Relaxed surfaces of BaTiO3 (P63/mmc)

Miller indices refer to the conventional cell with roughly a = 5.7 Å, c = 14.0 Å. A slab's termination, or an adsorbate's site, needn't be the most stable one. Unless it was free, the lattice is the bulk crystal's, which may come from another functional.

A (10-12) slab (18 Ba, 54 O and 18 Ti atoms), relaxed in r2SCAN with the first 38 atoms held:
90
Lattice="5.7269 0 0 0 17.1205 0 0 0 29.3306" pbc="T T F"
Ba 0 8.354 12.533
O 2.863 14.32 12.499
Ba 2.863 5.657 12.644
O 0 11.341 12.61
Ba 0 14.217 12.644
O 2.863 8.533 12.678
O 0 5.554 12.789
Ba 2.863 11.519 12.755
Ti 0 3.603 13.213
O 1.419 16.618 13.346
O 4.308 16.618 13.346
O 0 1.806 13.981
Ba 2.863 2.001 14.102
O 1.278 4.271 14.593
O 4.449 4.271 14.593
O 1.444 9.892 14.649
O 4.283 9.892 14.649
Ti 0 11.206 14.56
O 1.444 7.109 14.682
O 4.283 7.109 14.682
Ti 2.863 8.5 14.665
O 1.278 12.729 14.738
O 4.449 12.729 14.738
Ti 0 17.06 14.665
Ti 0 5.795 14.77
Ba 2.863 14.999 15.228
O 0 15.194 15.349
O 1.419 0.382 15.985
O 4.308 0.382 15.985
Ti 0 13.397 16.118
O 0 11.446 16.542
Ba 2.863 5.481 16.576
Ba 0 2.783 16.686
O 0 5.659 16.72
O 2.863 8.467 16.653
Ba 2.863 11.344 16.686
O 2.863 2.68 16.831
Ba 0 8.646 16.797
O 1.408 6.221 7.935
O 4.319 6.221 7.935
Ba 0 8.405 8.457
O 2.863 8.657 8.602
Ti 2.863 6.768 8.727
O 0 11.168 8.669
Ba 2.863 11.23 8.677
O 2.863 3.764 9.483
Ba 0 5.016 9.636
Ti 0 11.293 10.445
O 1.599 7.175 10.508
O 4.127 7.175 10.508
O 1.495 12.797 10.503
O 4.232 12.797 10.503
O 1.445 10 10.657
O 4.282 10 10.657
Ti 2.863 14.037 10.696
Ti 2.863 8.582 10.754
O 1.592 15.625 10.755
O 4.135 15.625 10.755
Ti 2.863 2.798 10.896
Ba 0 0.511 11.11
O 2.863 0.945 11.119
O 1.394 3.25 11.891
O 4.333 3.25 11.891
Ti 2.863 16.322 11.958
Ti 2.863 0.679 17.373
O 1.394 13.75 17.439
O 4.333 13.75 17.439
O 2.863 16.055 18.211
Ba 0 16.489 18.22
Ti 2.863 14.202 18.435
O 1.592 1.375 18.576
O 4.135 1.375 18.576
Ti 2.863 2.963 18.635
Ti 2.863 8.418 18.577
O 1.445 7 18.673
O 4.282 7 18.673
O 1.495 4.203 18.827
O 4.232 4.203 18.827
O 1.599 9.825 18.822
O 4.127 9.825 18.822
Ti 0 5.707 18.886
Ba 0 11.984 19.694
O 2.863 13.236 19.848
Ti 2.863 10.233 20.604
O 0 5.832 20.662
Ba 2.863 5.77 20.654
O 2.863 8.343 20.728
Ba 0 8.595 20.874
O 1.408 10.779 21.395
O 4.319 10.779 21.395

A (10-13) slab (24 Ba, 72 O and 24 Ti atoms), relaxed in r2SCAN with the first 60 atoms held:
120
Lattice="5.7269 0 0 2.8634 20.3986 0 0 0 31.138" pbc="T T F"
Ba 2.863 3.542 12.456
O 4.141 13.676 12.517
O 7.312 13.676 12.517
Ti 5.727 1.416 12.607
O 5.727 3.412 12.578
Ba 5.727 6.208 12.882
O 2.863 19.901 13.004
O 2.863 6.354 13.06
Ba 5.727 20.069 13.161
Ti 2.863 17.936 13.305
Ba 5.727 15.804 13.448
O 5.727 9.12 13.55
O 2.863 15.972 13.605
Ba 2.863 9.266 13.727
O 2.863 12.062 14.031
Ti 2.863 14.058 14.003
O 1.278 1.798 14.092
O 4.449 1.798 14.092
Ba 5.727 11.932 14.153
Ti 5.727 3.256 14.568
O 1.444 4.561 14.741
O 4.283 4.561 14.741
O 4.283 18.108 14.686
O 7.171 18.108 14.686
Ti 2.863 5.928 15.001
O 1.444 7.295 15.261
O 4.283 7.295 15.261
O 4.308 14.147 15.317
O 7.146 14.147 15.317
Ti 5.727 8.601 15.434
Ba 2.863 20.323 15.849
O 4.449 10.059 15.91
O 7.005 10.059 15.91
Ti 5.727 18.197 16
O 5.727 20.193 15.971
Ba 2.863 2.59 16.275
O 5.727 16.284 16.397
O 5.727 2.737 16.452
Ba 2.863 16.451 16.554
Ti 5.727 14.319 16.697
Ba 2.863 12.187 16.841
O 2.863 5.502 16.942
O 5.727 12.354 16.998
Ba 5.727 5.649 17.12
O 5.727 8.444 17.424
Ti 5.727 10.44 17.395
Ba 2.863 8.315 17.546
O 4.449 18.579 17.485
O 7.005 18.579 17.485
Ti 5.727 20.037 17.961
O 1.419 0.944 18.134
O 4.308 0.944 18.134
O 4.308 14.491 18.078
O 7.146 14.491 18.078
Ti 5.727 2.311 18.394
O 1.419 3.678 18.654
O 4.308 3.678 18.654
O 4.283 10.53 18.709
O 7.171 10.53 18.709
Ti 2.863 4.983 18.827
O 4.43 5.125 7.842
O 1.477 4.884 8.114
Ti 3.016 5.376 8.83
O 3.075 2.035 8.879
Ba 5.823 7.057 8.854
O 2.883 7.211 9.151
Ba 5.694 3.448 9.37
O 4.076 17.372 9.362
O 5.882 19.446 9.904
Ti 2.889 0.906 10.131
Ba 2.818 19.369 10.148
O 2.873 12.842 10.245
Ba 5.712 12.958 10.489
O 5.92 15.759 10.548
Ti 5.434 17.502 10.47
O 3.958 5.227 10.573
O 1.429 5.647 10.776
Ba 2.833 15.423 10.808
Ti 2.743 6.888 11.076
O 1.359 1.241 11.159
O 4.281 1.263 11.299
O 4.501 8.129 11.285
O 1.479 8.298 11.386
Ti 5.703 9.44 11.758
O 4.369 10.898 11.795
O 7.055 10.973 11.781
O 7.378 17.795 11.849
Ti 2.842 12.136 11.897
O 4.424 17.808 11.991
Ba 5.727 16.695 19.224
O 1.62 6.39 19.309
O 4.107 6.391 19.31
O 2.864 16.61 19.331
Ti 2.863 14.751 19.536
Ba 2.864 19.277 19.625
Ti 2.863 10.872 19.838
O 5.727 19.474 19.831
Ba 5.727 13.019 19.864
O 2.863 12.721 19.97
O 5.727 1.805 20.349
Ba 2.864 2.071 20.454
Ba 5.727 8.291 20.563
O 2.864 4.565 20.901
O 4.203 15.037 20.899
O 7.25 15.037 20.899
Ti 2.864 6.436 21.1
O 2.864 9.727 21.097
Ba 5.727 4.735 21.488
Ti 2.865 16.509 21.649
Ti 5.727 19.174 21.638
O 4.387 17.728 21.666
O 7.067 17.729 21.666
O 1.421 6.838 22.009
O 4.307 6.838 22.01
O 1.534 0.043 22.056
O 4.193 0.043 22.057
Ti 5.727 1.103 22.094
O 5.728 2.517 23.022
Ba 5.728 15.746 22.967
O 2.865 15.927 23.261

A (11-22) slab (24 Ba, 72 O and 24 Ti atoms), relaxed in r2SCAN with the first 56 atoms held:
120
Lattice="9.9192 0 0 0 15.0837 0 0 0 28.7606" pbc="T T F"
O 4.14 5.869 12.147
O 0.819 13.411 12.147
Ti 6.613 2.297 12.242
O 9.1 5.86 12.17
Ti 8.266 9.839 12.242
O 5.779 13.402 12.17
Ba 3.306 3.028 12.542
Ba 1.653 10.569 12.542
O 8.28 3.24 12.629
O 6.598 10.782 12.629
O 7.351 0.568 12.914
O 7.528 8.11 12.914
Ti 0 4.28 13.056
Ti 4.96 11.822 13.056
O 2.391 0.451 13.198
O 2.569 7.993 13.198
O 1.639 5.321 13.483
O 3.321 12.863 13.483
Ba 6.613 5.533 13.57
Ba 8.266 13.075 13.57
O 0.819 2.701 13.942
Ti 3.306 6.264 13.87
O 4.14 10.243 13.942
Ti 1.653 13.806 13.87
O 5.779 2.692 13.965
O 9.1 10.233 13.965
Ba 0 7.508 14.38
O 4.782 7.508 14.38
O 0.178 15.05 14.38
Ba 4.96 15.05 14.38
O 4.14 4.773 14.819
O 9.1 4.782 14.796
O 0.819 12.314 14.819
O 5.779 12.324 14.796
Ti 1.653 1.21 14.891
Ti 3.306 8.751 14.891
Ba 8.266 1.94 15.191
Ba 6.613 9.482 15.191
O 3.321 2.153 15.278
O 1.639 9.695 15.278
O 2.569 7.023 15.563
O 2.391 14.564 15.563
Ti 4.96 3.193 15.705
Ti 0 10.735 15.705
O 7.528 6.906 15.847
O 7.351 14.448 15.847
O 6.598 4.234 16.132
O 8.28 11.776 16.132
Ba 1.653 4.446 16.219
Ba 3.306 11.988 16.219
Ti 8.266 5.177 16.519
Ti 6.613 12.719 16.519
O 0.819 1.604 16.614
O 5.779 1.614 16.591
O 4.14 9.146 16.614
O 9.1 9.156 16.591
O 2.472 2.38 7.926
O 3.166 14.893 8.282
Ti 1.782 0.774 8.723
O 0.912 4.854 8.79
Ba 4.841 1.696 8.863
O 0.242 2.176 9.181
Ti 1.671 3.398 9.297
O 0.778 14.111 9.447
O 9 6.837 9.588
O 5.775 14.341 9.629
Ba 8.492 4.2 9.804
O 3.591 4.422 9.771
Ba 6.494 11.767 10.061
O 2.464 1.392 10.323
O 7.272 1.605 10.518
O 6.33 6.468 10.51
O 7.352 9.19 10.566
Ti 9.768 13.101 10.62
Ti 4.964 5.226 10.654
Ba 1.382 6.478 10.786
Ti 8.173 7.502 10.929
O 8.241 13.95 10.878
Ba 3.373 14.028 10.875
O 9.159 11.376 11.086
Ti 6.548 14.98 11.103
O 5.857 3.82 11.285
O 0.9 3.791 11.374
O 4.209 11.231 11.408
Ba 9.892 1.184 11.649
O 5.099 1.085 11.702
O 9.688 8.656 11.656
Ba 5.072 8.621 11.851
Ba 9.807 13.936 16.91
Ba 4.986 6.29 17.112
O 9.78 6.388 17.058
O 5.19 13.902 17.105
O 4.059 3.683 17.387
O 0.75 11.327 17.353
O 9.022 3.653 17.476
Ti 8.33 7.577 17.658
O 5.72 11.181 17.675
Ti 6.706 15.055 17.832
Ba 1.586 8.529 17.885
O 6.638 8.607 17.883
Ba 3.578 0.995 17.975
Ti 9.915 2.248 18.106
Ti 5.111 9.457 18.14
O 7.606 5.868 18.242
O 7.527 13.368 18.195
O 8.549 1.006 18.251
O 2.496 6.081 18.438
Ba 8.385 10.79 18.7
O 1.369 3.052 18.99
Ba 6.387 3.274 18.956
O 9.104 8.216 19.132
O 5.879 0.636 19.173
O 4.181 8.446 19.313
Ti 3.288 4.075 19.464
O 4.718 5.297 19.58
Ba 0.118 5.778 19.898
O 4.048 2.619 19.971
Ti 3.178 6.699 20.038
O 1.793 7.664 20.479
O 2.487 5.093 20.834

A (11-21) slab (24 Ba, 72 O and 24 Ti atoms), relaxed in r2SCAN with the first 45 atoms held:
120
Lattice="9.9192 0 0 4.9596 14.245 0 0 0 26.8693" pbc="T T F"
Ti 4.96 13.094 11.406
O 4.14 7.076 11.62
O 9.1 7.071 11.645
O 13.24 14.196 11.632
Ba 3.306 0.175 11.678
Ti 6.613 0.949 11.837
O 7.528 9.42 11.957
O 5.137 2.266 12.107
Ba 9.919 2.266 12.107
O 12.488 9.358 12.258
Ti 6.613 3.583 12.378
Ba 3.306 4.357 12.537
O 8.28 4.582 12.583
O 4.14 11.707 12.57
O 9.1 11.702 12.595
Ti 9.919 5.684 12.809
O 11.558 6.785 13.035
O 5.779 13.91 13.023
O 10.739 13.905 13.047
Ba 6.613 7.01 13.081
Ti 3.306 7.784 13.24
O 7.351 2.009 13.359
O 4.782 9.101 13.51
Ba 9.919 9.101 13.51
O 2.391 1.947 13.661
Ti 13.226 10.418 13.78
Ba 6.613 11.192 13.939
O 5.779 4.292 13.997
O 10.739 4.297 13.973
O 11.558 11.417 13.985
Ti 9.919 12.518 14.211
O 4.14 6.495 14.45
O 9.1 6.5 14.425
O 8.28 13.62 14.437
Ba 13.226 13.845 14.483
Ti 1.653 0.374 14.642
O 12.488 8.844 14.762
Ba 4.96 1.691 14.912
O 10.097 1.691 14.912
O 7.528 8.782 15.063
Ti 1.653 3.008 15.183
Ba 8.266 3.781 15.342
O 3.321 4.006 15.388
O 4.14 11.126 15.4
O 9.1 11.131 15.375
O 4.273 11.889 7.065
O 11.382 13.075 7.868
Ba 9.69 9.927 7.976
O 2.501 3.022 8.135
Ti 12.878 11.827 8.194
Ba 6.42 12.283 8.436
O 3.342 0.315 8.463
O 10.76 5.517 8.528
O 5.871 5.217 8.632
O 12.111 10.282 8.657
Ti 9.858 13.628 8.821
O 9.092 7.741 8.892
Ba 8.35 0.841 9.016
O 4.194 7.65 8.995
Ti 1.81 1.674 9.119
O 10.138 2.673 9.225
Ba 4.886 3.052 9.279
Ti 1.657 4.332 9.417
O 7.472 10.031 9.417
Ba 8.293 5.107 9.581
O 9.165 12.198 9.593
O 13.827 12.322 9.739
Ti 4.962 6.291 9.779
O 3.307 5.081 9.891
O 0.763 0.104 9.992
Ba 11.697 7.55 10.089
O 5.737 0.271 10.158
O 6.641 7.311 10.34
Ti 8.219 8.225 10.355
O 2.483 2.332 10.622
Ba 4.94 9.513 10.652
O 9.739 9.751 10.66
O 7.357 2.449 10.762
Ti 8.235 10.835 11.038
O 6.537 12.025 11.105
O 10.721 4.766 11.224
O 5.795 4.784 11.326
Ba 11.557 11.67 11.264
Ti 5.053 5.108 15.438
O 5.8 13.441 15.735
Ba 11.525 6.516 15.767
O 10.722 13.473 15.797
O 6.484 6.194 15.875
Ti 8.305 7.44 16.002
O 2.391 1.535 16.255
O 9.784 8.475 16.304
Ba 4.981 8.725 16.304
O 7.388 1.705 16.409
O 6.601 10.892 16.722
Ti 8.197 9.941 16.829
O 10.696 3.693 16.923
Ba 11.535 10.692 16.961
O 5.585 4.021 17.06
O 13.196 13.14 17.129
O 9.107 5.931 17.277
Ti 4.914 11.868 17.269
Ba 8.236 13.071 17.445
O 7.425 8.191 17.544
Ti 11.558 13.915 17.578
Ba 9.847 0.881 17.726
O 5.152 1.362 17.807
O 3.397 6.798 17.826
Ti 6.735 2.335 17.94
O 4.09 10.5 18.026
Ba 3.38 3.126 18.052
O 9.072 10.62 18.12
Ti 9.782 4.61 18.188
O 5.784 12.95 18.428
Ba 6.545 6 18.539
O 10.739 12.781 18.51
O 8.22 3.729 18.57
O 7.456 1.009 18.881
O 11.26 5.22 19.254
Ti 2.866 6.247 19.382
O 4.161 5.275 19.905
